Relaxed surfaces of NaBaAlWO6 (P1)

Miller indices refer to the conventional cell with roughly a = 5.6 Å, b = 5.7 Å, c = 9.9 Å, alpha = 84.5°, beta = 78.6°, gamma = 60.5°. A slab's termination, or an adsorbate's site, needn't be the most stable one. Unless it was free, the lattice is the bulk crystal's, which may come from another functional.

A (011) slab (6 Al, 6 Ba, 6 Na, 36 O and 6 W atoms), relaxed in r2SCAN with the first 23 atoms held:
60
Lattice="5.6374 0 0 0.8377 10.9482 0 0 0 29.2939" pbc="T T F"
Ba 2.833 1.913 12.304
O 0.256 1.999 12.457
Al 2.962 8.564 12.585
O 2.431 4.828 12.831
Na 5.594 4.483 12.852
O 4.634 0.143 13.846
W 5.587 1.559 14.29
O 3.038 8.762 14.322
O 4.229 2.943 14.352
O 1.586 0.616 14.529
W 2.758 4.687 14.571
O 1.482 3.22 14.743
O 4.369 5.514 14.693
Ba 5.663 7.976 14.677
O 1.694 5.939 15.264
Al 2.792 10.067 15.441
Na 2.834 1.873 16.114
O 5.234 1.43 16.179
O 1.387 9.727 16.44
O 4.12 10.365 16.544
Ba 5.631 4.156 16.709
O 3.054 4.242 16.862
Al 5.76 10.806 16.99
Ba 0.847 10.423 8.067
O 3.93 10.78 8.16
O 5.389 2.218 8.313
Na 2.934 2.085 8.727
O 2.566 8.808 9.42
W 3.633 10.137 9.886
O 1.359 0.589 9.978
O 5.227 9.126 10.028
W 5.633 2.286 10.085
O 1.562 3.195 10.216
O 6.017 6.26 10.216
O 4.334 0.828 10.361
Ba 2.801 5.762 10.352
O 4.466 3.519 10.628
Al 5.656 7.67 11.082
O 3.336 10.119 11.779
Na 0.837 10.502 11.764
O 4.198 7.463 12.066
O 1.288 8.215 12.193
Na 2.936 6.825 16.944
O 5.103 7.257 17.224
O 1.781 2.558 18.5
O 1.758 7.812 18.645
O 4.994 0.039 18.716
W 2.932 4.111 18.786
W 5.859 6.96 18.814
O 4.38 2.941 18.898
O 1.118 5.282 18.88
O 4.068 5.54 19.03
Ba 3.214 9.84 19.087
Al 4.637 1.36 19.793
O 5.042 7.845 20.091
Al 1.824 2.132 20.284
O 3.07 0.965 20.473
O 2.462 3.785 20.599
Na 5.463 4.192 20.725
O 0.25 1.863 20.874

A (011) slab (6 Al, 6 Ba, 6 Na, 36 O and 6 W atoms), relaxed in r2SCAN with the first 23 atoms held:
60
Lattice="5.6374 0 0 0.8377 10.9482 0 0 0 28.7675" pbc="T T F"
Al 5.801 6.322 12.059
Na 2.795 2.241 12.325
O 5.27 2.586 12.304
O 2.673 8.849 13.319
O 1.431 0.701 13.826
O 5.877 6.52 13.796
W 3.626 10.265 13.764
W 5.597 2.445 14.045
O 5.262 9.322 14.003
O 4.321 0.978 14.216
O 1.571 3.272 14.167
Ba 2.864 5.734 14.151
O 4.534 3.697 14.738
Al 5.631 7.824 14.915
Na 0.874 10.579 15.587
O 3.273 10.136 15.653
O 4.226 7.484 15.914
O 1.322 8.123 16.018
Ba 2.833 1.913 16.182
O 0.256 1.999 16.335
Al 2.962 8.564 16.463
Na 5.594 4.483 16.73
O 2.431 4.828 16.709
Na 0.876 10.581 7.688
O 1.941 0.882 7.842
O 0.749 8.419 8.002
O 5.709 5.832 8.742
W 0.985 7.222 9.24
W 2.573 0.416 9.417
O 4.386 0.529 9.391
O 2.712 6.7 9.433
Ba 5.709 3.319 9.708
O 2.749 9.724 9.668
O 3.275 3.734 9.972
O 1.635 1.408 10.563
Al 2.975 5.269 10.605
O 5.994 7.812 10.904
Na 3.648 8.264 11.146
O 1.419 5.333 11.437
O 4.138 5.964 11.716
Ba 0.885 10.539 11.741
O 4.017 10.716 12.007
O 4.658 0.268 18.105
W 5.672 1.871 18.176
O 4.206 3.068 18.151
O 3.053 8.84 18.174
O 1.581 0.743 18.427
Ba 5.671 8.033 18.391
O 1.215 3.328 18.524
W 2.749 4.869 18.544
O 4.327 5.742 18.607
O 1.523 6.045 19.07
Al 2.72 10.131 19.303
Na 2.733 1.946 20.02
Al 5.611 10.932 19.962
O 1.201 9.744 20.092
O 5.285 1.676 20.18
O 2.944 4.129 20.286
O 4.011 10.537 20.398
Ba 5.514 4.353 20.541

A (110) slab (6 Al, 6 Ba, 6 Na, 36 O and 6 W atoms), relaxed in r2SCAN with the first 20 atoms held:
60
Lattice="5.6996 0 0 -0.9982 9.9015 0 0 0 29.7365" pbc="T T F"
Ba 1.837 9.6 12.717
O 4.671 1.733 12.928
O -0.712 8.343 12.966
Na 0.145 5.989 13.348
O 2.515 6.523 13.421
O 1.656 1.963 13.591
W 0.098 2.809 13.781
O 4.21 4.376 14.306
O 1.546 4.424 14.692
Al 4.689 8.447 14.692
W 2.941 5.707 14.925
O 3.21 9.254 15.17
O 4.526 6.75 15.255
O 5.415 2.417 15.511
Na 2.976 2.501 15.509
O 0.371 9.2 15.457
O 1.94 6.865 16.056
Al 1.872 8.654 16.139
Ba 0.11 4.797 16.806
O 3.181 4.775 17.02
O 2.514 1.96 7.607
Ba 4.623 8.64 8.065
Na 2.797 5.403 8.197
O 2.332 7.685 8.152
O -0.377 5.836 8.424
O 4.892 1.112 8.904
W 3.42 2.079 9.084
O 3.973 3.788 9.539
O 0.972 3.565 9.564
Al 1.862 7.744 9.806
W 0.069 5.05 9.939
O 1.611 6 10.297
O 0.314 8.424 10.326
O 2.594 1.438 10.531
O 3.195 8.438 10.696
Na 0.367 1.688 10.829
O 4.685 6.037 11.177
Al 4.68 7.828 11.343
Ba 2.902 4.026 12.005
O 0.261 3.948 12.196
Ba -0.001 0.537 17.533
O 2.107 9.156 17.776
O 1.844 2.634 17.936
Na 3.066 6.885 18.221
O 4.566 2.824 18.472
W 3.047 3.738 18.685
O -0.554 7.803 18.854
O 1.398 5.331 18.967
O 4.364 5.376 19.425
Al 1.892 9.254 19.548
O 1.428 0.182 20.038
W 0.207 6.348 20.013
O 3.419 9.893 20.061
O 1.75 7.558 20.203
Na 0.625 2.37 20.262
Al -0.876 8.93 20.265
O 2.682 3.519 20.435
O 4.873 7.551 21.335
O 0.442 5.379 21.518
Ba 3.083 5.758 21.774

A (001) slab (8 Al, 8 Ba, 8 Na, 48 O and 8 W atoms), relaxed in r2SCAN with the first 50 atoms held:
80
Lattice="5.6996 0 0 -0.0834 9.7764 0 0 0 35.3132" pbc="T T F"
O 2.016 1.326 12.168
Ba 4.644 1.533 12.226
O 0.38 3.68 12.219
O 3.045 4.068 12.238
O 4.824 6.214 12.168
Ba 1.753 6.421 12.226
O 3.189 8.568 12.219
O 0.153 8.956 12.238
W 1.776 3.231 13.443
W 4.584 8.12 13.443
Na 4.68 4.738 13.991
Na 1.788 9.626 13.991
O 0.774 1.92 14.392
O 3.361 2.728 14.415
O 3.583 6.808 14.392
O 0.469 7.616 14.415
O 1.35 4.575 14.504
O 4.158 9.463 14.504
Al 0.707 1.533 16.141
Al 3.515 6.421 16.141
Al 3.524 2.994 16.184
Al 0.632 7.882 16.184
O 3.823 4.713 16.375
O 0.931 9.601 16.375
O 4.906 2.111 16.795
O 2.014 7 16.795
O 2.045 2.385 16.897
O 4.853 7.274 16.897
Ba 0.672 4.744 17.657
Ba 3.48 9.632 17.657
O 2.508 4.189 19.624
O 5.316 9.077 19.624
O 5.192 3.496 19.739
O 2.301 8.385 19.739
Na 0.813 1.515 19.941
O 3.252 1.527 19.858
O 0.36 6.415 19.858
Na 3.621 6.404 19.941
W 3.635 3.165 20.54
W 0.743 8.053 20.54
O 3.825 4.527 21.925
O 0.934 9.415 21.925
O 5.082 1.992 21.976
O 2.046 2.381 21.994
Ba 0.755 4.733 21.983
O 2.19 6.88 21.976
O 4.855 7.269 21.994
Ba 3.563 9.621 21.983
W 0.777 1.544 23.2
W 3.586 6.432 23.2
Ba 4.636 1.649 8.297
O 0.809 1.034 9.808
O 3.443 0.202 9.933
O 0.422 5.112 9.947
O 3.478 5.856 9.901
O 4.167 3.178 10.056
O 1.296 8.144 10.116
Na 1.806 3.281 10.34
Na 4.627 7.934 10.264
W 4.605 4.863 10.805
W 1.781 9.704 10.811
Na 3.648 3.07 23.756
Na 0.831 7.946 23.827
O 2.369 1.04 24.146
O 5.495 0.255 24.153
O 0.341 2.901 24.247
O 2.559 5.157 24.161
O 5.156 5.904 24.162
O 3.205 7.823 24.182
Al 2.529 1.28 25.925
Al 2.508 4.774 25.926
Al 5.331 9.613 25.947
Al 5.335 6.211 25.953
O 5.587 7.915 26.023
O 2.739 3.031 26.091
O 4.015 0.663 26.54
O 0.967 5.238 26.541
O 1.022 0.8 26.629
O 3.961 5.393 26.646
Ba 5.334 3.027 27.091

A (10-1) slab (6 Al, 6 Ba, 6 Na, 36 O and 6 W atoms), relaxed in r2SCAN with the first 23 atoms held:
60
Lattice="5.6794 0 0 -1.9575 11.7927 0 0 0 27.8582" pbc="T T F"
O 4.496 4.834 11.814
Al 0.926 9.706 11.841
O 1.637 4.994 11.959
Ba 5.605 0.01 12.307
Na 2.776 2.755 12.283
O 0.399 2.659 12.503
O 0.697 11.185 12.75
O 1.072 8.398 13.062
W -0.109 4.17 13.302
O 4.138 8.915 13.667
Ba 2.754 6.308 13.881
O -0.242 6.366 13.946
O 4.116 3.665 14.187
W -0.168 8.216 14.525
Al 0.749 11.45 14.487
O 1.106 4.26 14.647
O 4.334 0.191 14.855
O 1.445 0.759 14.944
O 0.451 9.86 15.257
Na 2.792 9.589 15.574
Al -0.018 0.669 15.9
O 1.594 7.59 15.873
O -1.264 7.75 16.017
O 3.654 2.106 7.949
Ba 0.933 8.53 8.472
O 1.263 11.231 8.548
Na 3.604 11.079 8.596
O 3.511 8.828 8.694
W 2.938 1.084 9.182
O 4.123 5.643 9.193
O 1.138 1.101 9.436
O 1.354 6.059 9.412
Ba -0.119 3.519 9.604
O 2.628 3.598 10.045
W 2.767 5.428 10.33
Al 3.639 8.687 10.419
O 3.935 1.241 10.676
O -0.359 9.159 10.809
O 2.469 9.855 11.054
O 3.236 7.146 11.215
Na 0.006 6.72 11.398
Ba 2.69 2.789 15.987
Na 0.043 5.662 16.371
O 3.138 5.331 16.776
O 5.192 2.038 16.868
O -1.691 11.267 17.236
W 2.981 7.264 17.413
O 2.678 9.018 17.893
Ba 0.094 9.169 18.074
Al -0.326 2.9 18.383
O 1.207 3.682 18.378
Al 2.583 4.749 18.383
O 4.452 7.048 18.417
O 1.894 6.398 18.67
O 3.846 3.612 18.887
O 1.43 11.61 18.945
W 3.205 11.566 18.881
O 0.018 1.422 19.464
Na 2.388 1.927 19.646
O 3.936 10.482 20.004

A (001) slab (12 Al, 12 Ba, 12 Na, 72 O and 12 W atoms), relaxed in r2SCAN with the first 75 atoms held:
120
Lattice="9.7768 0 0 -4.8154 8.5491 0 0 0 35.3132" pbc="T T F"
O 0.822 0.23 12.238
O 6.101 0.412 12.219
Ba 3.371 1.808 12.226
O 8.468 2.027 12.168
O 5.735 3.079 12.238
O 1.236 3.262 12.219
Ba -1.493 4.657 12.226
O 3.604 4.877 12.168
O 0.871 5.929 12.238
O 6.149 6.111 12.219
Ba 3.42 7.507 12.226
O -1.26 7.726 12.168
W 6.561 1.803 13.443
W 1.697 4.653 13.443
W -3.167 7.503 13.443
Na 0.167 1.87 13.991
Na 5.079 4.72 13.991
Na 0.215 7.57 13.991
O 2.165 0.534 14.415
O 7.864 0.791 14.392
O 7.077 3.384 14.415
O 3 3.641 14.392
O 2.213 6.234 14.415
O -1.864 6.49 14.392
O 5.214 1.389 14.504
O 0.35 4.239 14.504
O 5.262 7.088 14.504
Al 8.25 0.72 16.141
Al 3.386 3.569 16.141
Al -1.478 6.419 16.141
Al 1.901 0.7 16.184
Al 6.813 3.549 16.184
Al 1.949 6.399 16.184
O 0.184 1.013 16.375
O 5.097 3.863 16.375
O 0.233 6.713 16.375
O 2.795 2.074 16.795
O -2.069 4.923 16.795
O 2.843 7.773 16.795
O 7.409 2.065 16.897
O 2.545 4.915 16.897
O -2.319 7.764 16.897
Ba 5.039 0.713 17.657
Ba 0.175 3.562 17.657
Ba 5.087 6.412 17.657
O 5.609 2.544 19.624
O 0.745 5.393 19.624
O -4.119 8.243 19.624
O 1.412 2.372 19.739
O 6.325 5.222 19.739
O 1.461 8.072 19.739
O 3.365 0.415 19.858
Na 8.268 0.826 19.941
O -1.499 3.265 19.858
Na 3.404 3.676 19.941
O 3.414 6.114 19.858
Na -1.46 6.525 19.941
W 1.73 0.812 20.54
W 6.643 3.662 20.54
W 1.779 6.511 20.54
O 0.37 1.014 21.925
O 5.283 3.864 21.925
O 0.419 6.714 21.925
Ba 5.05 0.795 21.983
O 7.414 2.067 21.994
O 2.916 2.249 21.976
Ba 0.186 3.645 21.983
O 2.55 4.916 21.994
O -1.949 5.099 21.976
Ba 5.099 6.494 21.983
O -2.314 7.766 21.994
O 2.964 7.948 21.976
W 8.24 0.791 23.2
W 3.376 3.64 23.2
W -1.488 6.49 23.2
Ba 3.31 7.463 8.344
O 8.704 0.768 9.797
O 3.928 3.67 9.813
O 4.736 6.313 9.934
O -0.947 6.433 9.87
O 4.719 0.487 9.953
O -0.22 3.402 9.983
O 1.751 6.987 10.046
O 1.629 1.373 10.103
O 6.582 4.253 10.131
Na 6.574 1.935 10.279
Na 1.743 4.575 10.289
Na -3.009 7.551 10.286
W 0.042 1.858 10.766
W 4.982 4.694 10.775
W 0.087 7.498 10.793
Na 1.851 0.817 23.718
Na 1.875 6.506 23.741
Na 6.741 3.751 23.805
O -1.059 2.377 24.173
O 4.67 2.655 24.17
O 3.886 5.223 24.163
O -0.227 5.475 24.183
O -2.878 6.131 24.201
O -0.958 8.079 24.158
O 4.723 8.351 24.153
O 6.887 0.332 24.254
O 2.016 3.207 24.251
Al 5.048 2.598 25.949
Al 3.642 5.412 25.942
Al -1.26 8.24 25.924
Al 5.12 8.262 25.92
Al -1.303 2.571 25.954
Al 0.154 5.435 25.951
O 1.857 0.085 26.057
O 1.897 5.642 26.107
O 6.758 2.626 26.152
O -0.327 3.881 26.545
O 4.283 6.898 26.546
O 4.371 1.112 26.562
O 4.102 3.89 26.644
O 9.141 1.11 26.659
O -0.455 6.9 26.66
Ba 1.873 2.578 27.023
Ba 1.922 8.29 26.97
